Relaxed surfaces of Pd6S (P-31c)

Miller indices refer to the conventional cell with roughly a = 5.1 Å, c = 9.8 Å. A slab's termination, or an adsorbate's site, needn't be the most stable one. Unless it was free, the lattice is the bulk crystal's, which may come from another functional.

A (0001) slab (24 Pd and 4 S atoms), relaxed in r2SCAN:
28
Lattice="5.0828 0 0 0 8.8037 0 0 0 23.8698" pbc="T T F"
S 0.04 5.878 7.217
Pd 0.9 4.226 8.43
Pd 3.251 5.88 8.418
Pd 0.9 7.52 8.438
Pd 3.348 0.035 8.488
Pd 0.856 1.493 8.509
Pd 3.427 2.858 8.476
Pd 4.168 4.506 10.648
Pd 1.596 5.767 10.631
Pd 4.343 7.335 10.642
Pd 1.632 0.13 10.704
Pd 4.185 1.342 10.686
Pd 1.846 2.929 10.678
S 0.006 2.924 11.934
S 2.535 7.326 11.936
Pd 3.456 0.104 13.222
Pd 0.945 1.365 13.239
Pd 3.281 2.933 13.227
Pd 0.909 4.531 13.166
Pd 3.439 5.744 13.184
Pd 0.696 7.331 13.192
Pd 1.641 3.118 15.432
Pd 4.276 4.437 15.382
Pd 1.685 5.894 15.361
Pd 4.197 7.259 15.394
Pd 1.641 8.628 15.44
Pd 4.374 1.479 15.451
S 2.501 1.476 16.653

A (0001) slab with H added as an adsorbate (1 H, 24 Pd and 4 S atoms), relaxed in r2SCAN with the first 21 atoms held:
29
Lattice="5.0828 0 0 0 8.8037 0 0 0 23.8698" pbc="T T F"
S 0.04 5.878 5.967
Pd 3.348 0.035 7.238
Pd 3.427 2.858 7.226
Pd 0.9 4.226 7.18
Pd 3.251 5.88 7.168
Pd 0.9 7.52 7.188
Pd 0.856 1.493 7.259
Pd 4.185 1.342 9.436
Pd 1.846 2.929 9.428
Pd 4.168 4.506 9.398
Pd 1.596 5.767 9.381
Pd 4.343 7.335 9.392
Pd 1.632 0.13 9.454
S 0.006 2.924 10.684
S 2.535 7.326 10.686
Pd 0.909 4.531 11.916
Pd 3.439 5.744 11.934
Pd 0.696 7.331 11.942
Pd 3.456 0.104 11.972
Pd 0.945 1.365 11.989
Pd 3.281 2.933 11.977
Pd 1.685 5.894 14.138
Pd 4.377 1.479 14.201
Pd 1.643 3.1 14.18
Pd 4.237 4.412 14.163
Pd 4.192 7.299 14.169
Pd 1.665 8.65 14.189
H 0 5.866 14.754
S 2.519 1.485 15.424

A (0001) slab with H added as an adsorbate (1 H, 24 Pd and 4 S atoms), relaxed in r2SCAN with the first 21 atoms held:
29
Lattice="5.0828 0 0 0 8.8037 0 0 0 23.8698" pbc="T T F"
S 0.04 5.878 5.967
Pd 3.348 0.035 7.238
Pd 3.427 2.858 7.226
Pd 0.9 4.226 7.18
Pd 3.251 5.88 7.168
Pd 0.9 7.52 7.188
Pd 0.856 1.493 7.259
Pd 4.185 1.342 9.436
Pd 1.846 2.929 9.428
Pd 4.168 4.506 9.398
Pd 1.596 5.767 9.381
Pd 4.343 7.335 9.392
Pd 1.632 0.13 9.454
S 0.006 2.924 10.684
S 2.535 7.326 10.686
Pd 0.909 4.531 11.916
Pd 3.439 5.744 11.934
Pd 0.696 7.331 11.942
Pd 3.456 0.104 11.972
Pd 0.945 1.365 11.989
Pd 3.281 2.933 11.977
Pd 4.377 1.478 14.216
Pd 1.639 3.088 14.177
Pd 4.273 4.419 14.167
Pd 1.658 5.889 14.157
Pd 4.213 7.313 14.192
Pd 1.645 8.645 14.188
H 3.373 5.822 14.722
S 2.509 1.469 15.438

A (0001) slab with S added as an adsorbate (24 Pd and 5 S atoms), relaxed in r2SCAN with the first 21 atoms held:
29
Lattice="5.0828 0 0 0 8.8037 0 0 0 23.8698" pbc="T T F"
S 0.04 5.878 5.967
Pd 3.348 0.035 7.238
Pd 3.427 2.858 7.226
Pd 0.9 4.226 7.18
Pd 3.251 5.88 7.168
Pd 0.9 7.52 7.188
Pd 0.856 1.493 7.259
Pd 4.185 1.342 9.436
Pd 1.846 2.929 9.428
Pd 4.168 4.506 9.398
Pd 1.596 5.767 9.381
Pd 4.343 7.335 9.392
Pd 1.632 0.13 9.454
S 0.006 2.924 10.684
S 2.535 7.326 10.686
Pd 0.909 4.531 11.916
Pd 3.439 5.744 11.934
Pd 0.696 7.331 11.942
Pd 3.456 0.104 11.972
Pd 0.945 1.365 11.989
Pd 3.281 2.933 11.977
Pd 4.391 1.473 14.2
Pd 1.616 3.074 14.173
Pd 4.183 4.298 14.181
Pd 1.81 5.884 14.159
Pd 4.16 7.42 14.178
Pd 1.642 8.659 14.184
S 2.529 1.477 15.419
S 0.013 5.866 15.47

A (0001) slab with S added as an adsorbate (24 Pd and 5 S atoms), relaxed in r2SCAN with the first 21 atoms held:
29
Lattice="5.0828 0 0 0 8.8037 0 0 0 23.8698" pbc="T T F"
S 0.04 5.878 5.967
Pd 3.348 0.035 7.238
Pd 3.427 2.858 7.226
Pd 0.9 4.226 7.18
Pd 3.251 5.88 7.168
Pd 0.9 7.52 7.188
Pd 0.856 1.493 7.259
Pd 4.185 1.342 9.436
Pd 1.846 2.929 9.428
Pd 4.168 4.506 9.398
Pd 1.596 5.767 9.381
Pd 4.343 7.335 9.392
Pd 1.632 0.13 9.454
S 0.006 2.924 10.684
S 2.535 7.326 10.686
Pd 0.909 4.531 11.916
Pd 3.439 5.744 11.934
Pd 0.696 7.331 11.942
Pd 3.456 0.104 11.972
Pd 0.945 1.365 11.989
Pd 3.281 2.933 11.977
Pd 4.359 1.486 14.237
Pd 1.665 3.032 14.168
Pd 4.289 4.319 14.173
Pd 1.506 5.925 14.235
Pd 4.15 7.418 14.211
Pd 1.603 8.699 14.179
S 2.513 1.438 15.488
S 3.338 5.791 15.495

A (0001) slab (24 Pd and 4 S atoms), relaxed in HSE06+D4 with the first 21 atoms held:
28
Lattice="5.0828 0 0 0 8.8037 0 0 0 23.8698" pbc="T T F"
S 0.04 5.878 5.967
Pd 3.348 0.035 7.238
Pd 3.427 2.858 7.226
Pd 0.9 4.226 7.18
Pd 3.251 5.88 7.168
Pd 0.9 7.52 7.188
Pd 0.856 1.493 7.259
Pd 4.185 1.342 9.436
Pd 1.846 2.929 9.428
Pd 4.168 4.506 9.398
Pd 1.596 5.767 9.381
Pd 4.343 7.335 9.392
Pd 1.632 0.13 9.454
S 0.006 2.924 10.684
S 2.535 7.326 10.686
Pd 0.909 4.531 11.916
Pd 3.439 5.744 11.934
Pd 0.696 7.331 11.942
Pd 3.456 0.104 11.972
Pd 0.945 1.365 11.989
Pd 3.281 2.933 11.977
Pd 4.263 4.418 14.119
Pd 1.675 5.899 14.088
Pd 4.187 7.285 14.135
Pd 4.398 1.489 14.181
Pd 1.633 3.127 14.162
Pd 1.652 8.608 14.174
S 2.514 1.478 15.282

A (0001) slab with H added as an adsorbate (1 H, 24 Pd and 4 S atoms), relaxed in HSE06+D4 with the first 21 atoms held:
29
Lattice="5.0828 0 0 0 8.8037 0 0 0 23.8698" pbc="T T F"
S 0.04 5.878 5.967
Pd 3.348 0.035 7.238
Pd 3.427 2.858 7.226
Pd 0.9 4.226 7.18
Pd 3.251 5.88 7.168
Pd 0.9 7.52 7.188
Pd 0.856 1.493 7.259
Pd 4.185 1.342 9.436
Pd 1.846 2.929 9.428
Pd 4.168 4.506 9.398
Pd 1.596 5.767 9.381
Pd 4.343 7.335 9.392
Pd 1.632 0.13 9.454
S 0.006 2.924 10.684
S 2.535 7.326 10.686
Pd 0.909 4.531 11.916
Pd 3.439 5.744 11.934
Pd 0.696 7.331 11.942
Pd 3.456 0.104 11.972
Pd 0.945 1.365 11.989
Pd 3.281 2.933 11.977
Pd 4.228 4.39 14.142
Pd 1.694 5.898 14.108
Pd 4.401 1.483 14.176
Pd 1.629 3.113 14.157
Pd 4.187 7.302 14.15
Pd 1.67 8.632 14.168
H 0.008 5.855 14.584
S 2.527 1.491 15.29

A (0001) slab with S added as an adsorbate (24 Pd and 5 S atoms), relaxed in HSE06+D4 with the first 21 atoms held:
29
Lattice="5.0828 0 0 0 8.8037 0 0 0 23.8698" pbc="T T F"
S 0.04 5.878 5.967
Pd 3.348 0.035 7.238
Pd 3.427 2.858 7.226
Pd 0.9 4.226 7.18
Pd 3.251 5.88 7.168
Pd 0.9 7.52 7.188
Pd 0.856 1.493 7.259
Pd 4.185 1.342 9.436
Pd 1.846 2.929 9.428
Pd 4.168 4.506 9.398
Pd 1.596 5.767 9.381
Pd 4.343 7.335 9.392
Pd 1.632 0.13 9.454
S 0.006 2.924 10.684
S 2.535 7.326 10.686
Pd 0.909 4.531 11.916
Pd 3.439 5.744 11.934
Pd 0.696 7.331 11.942
Pd 3.456 0.104 11.972
Pd 0.945 1.365 11.989
Pd 3.281 2.933 11.977
Pd 1.826 5.898 14.139
Pd 4.436 1.465 14.185
Pd 1.591 3.117 14.16
Pd 4.163 4.276 14.159
Pd 4.163 7.414 14.157
Pd 1.646 8.645 14.168
S 2.542 1.5 15.274
S 0.018 5.841 15.367
